Relaxed structures: Cs2CaI4

In Cs2CaI4, a fraction x of the I atoms was replaced by Cl. Every composition used one cell of 7 atoms with 4 of these sites, and the atoms and the lattice relaxed.

Cs2CaI4 (I4/mmm), relaxed in HSE06 (VASP):
{"group": "I4/mmm", "cell": {"a": 6.167, "c": 19.337}, "sites": [["Ca", "2a", 0, 0, 0], ["Cs", "4e", 0, 0, 0.3598], ["I", "4c", 0, 0.5, 0], ["I", "4e", 0, 0, 0.1615]]}

Cs2CaI4 (I4/mmm), relaxed in PBEsol (GPAW):
{"group": "I4/mmm", "cell": {"a": 6.049, "c": 18.906}, "sites": [["Ca", "2a", 0, 0, 0], ["Cs", "4e", 0, 0, 0.361], ["I", "4c", 0, 0.5, 0], ["I", "4e", 0, 0, 0.1627]]}

Cs2CaI4 (I4/mmm), relaxed in WC (SIESTA):
{"group": "I4/mmm", "cell": {"a": 6.034, "c": 18.86}, "sites": [["Ca", "2a", 0, 0, 0], ["Cs", "4e", 0, 0, 0.3618], ["I", "4c", 0, 0.5, 0], ["I", "4e", 0, 0, 0.1626]]}

Cs2CaI3Cl (Immm), relaxed in HSE06 (VASP):
{"group": "Immm", "cell": {"a": 5.417, "b": 6.185, "c": 19.77}, "sites": [["Ca", "2a", 0, 0, 0], ["Cl", "2b", 0, 0.5, 0.5], ["Cs", "4i", 0, 0, 0.3567], ["I", "2d", 0, 0.5, 0], ["I", "4i", 0, 0, 0.1602]]}

Cs2CaI3Cl (Immm), relaxed in WC (SIESTA):
{"group": "Immm", "cell": {"a": 5.33, "b": 6.04, "c": 19.265}, "sites": [["Ca", "2a", 0, 0, 0], ["Cl", "2b", 0, 0.5, 0.5], ["Cs", "4i", 0, 0, 0.3584], ["I", "2d", 0, 0.5, 0], ["I", "4i", 0, 0, 0.1614]]}

Cs2CaI2Cl2 (I4/mmm), unstable to distortion according to a learned potential, relaxed in HSE06 (VASP):
{"group": "I4/mmm", "cell": {"a": 6.257, "c": 17.024}, "sites": [["Ca", "2a", 0, 0, 0], ["Cl", "4e", 0, 0, 0.1572], ["Cs", "4e", 0, 0, 0.3533], ["I", "4c", 0, 0.5, 0]]}

Cs2CaI2Cl2 (I4/mmm), unstable to distortion according to a learned potential, relaxed in PBEsol (GPAW):
{"group": "I4/mmm", "cell": {"a": 6.129, "c": 16.733}, "sites": [["Ca", "2a", 0, 0, 0], ["Cl", "4e", 0, 0, 0.1582], ["Cs", "4e", 0, 0, 0.3544], ["I", "4c", 0, 0.5, 0]]}

Cs2CaI2Cl2 (I4/mmm), unstable to distortion according to a learned potential, relaxed in WC (SIESTA):
{"group": "I4/mmm", "cell": {"a": 6.101, "c": 16.731}, "sites": [["Ca", "2a", 0, 0, 0], ["Cl", "4e", 0, 0, 0.158], ["Cs", "4e", 0, 0, 0.3537], ["I", "4c", 0, 0.5, 0]]}

Cs2CaICl3 (Immm), unstable to distortion according to a learned potential, relaxed in HSE06 (VASP):
{"group": "Immm", "cell": {"a": 5.463, "b": 6.135, "c": 17.54}, "sites": [["Ca", "2a", 0, 0, 0], ["Cl", "2b", 0, 0.5, 0.5], ["Cl", "4i", 0, 0, 0.1558], ["Cs", "4i", 0, 0, 0.349], ["I", "2d", 0, 0.5, 0]]}

Cs2CaICl3 (Immm), unstable to distortion according to a learned potential, relaxed in PBEsol (GPAW):
{"group": "Immm", "cell": {"a": 5.37, "b": 6.005, "c": 17.227}, "sites": [["Ca", "2a", 0, 0, 0], ["Cl", "2b", 0, 0.5, 0.5], ["Cl", "4i", 0, 0, 0.1567], ["Cs", "4i", 0, 0, 0.3498], ["I", "2d", 0, 0.5, 0]]}

Cs2CaICl3 (Immm), unstable to distortion according to a learned potential, relaxed in WC (SIESTA):
{"group": "Immm", "cell": {"a": 5.367, "b": 5.981, "c": 17.231}, "sites": [["Ca", "2a", 0, 0, 0], ["Cl", "2b", 0, 0.5, 0.5], ["Cl", "4i", 0, 0, 0.1565], ["Cs", "4i", 0, 0, 0.3496], ["I", "2d", 0, 0.5, 0]]}

Cs2CaCl4 (I4/mmm), relaxed in HSE06 (VASP):
{"group": "I4/mmm", "cell": {"a": 5.417, "c": 17.381}, "sites": [["Ca", "2a", 0, 0, 0], ["Cl", "4c", 0, 0.5, 0], ["Cl", "4e", 0, 0, 0.1573], ["Cs", "4e", 0, 0, 0.3561]]}

Cs2CaCl4 (I4/mmm), relaxed in WC (SIESTA):
{"group": "I4/mmm", "cell": {"a": 5.315, "c": 17.032}, "sites": [["Ca", "2a", 0, 0, 0], ["Cl", "4c", 0, 0.5, 0], ["Cl", "4e", 0, 0, 0.1582], ["Cs", "4e", 0, 0, 0.3573]]}
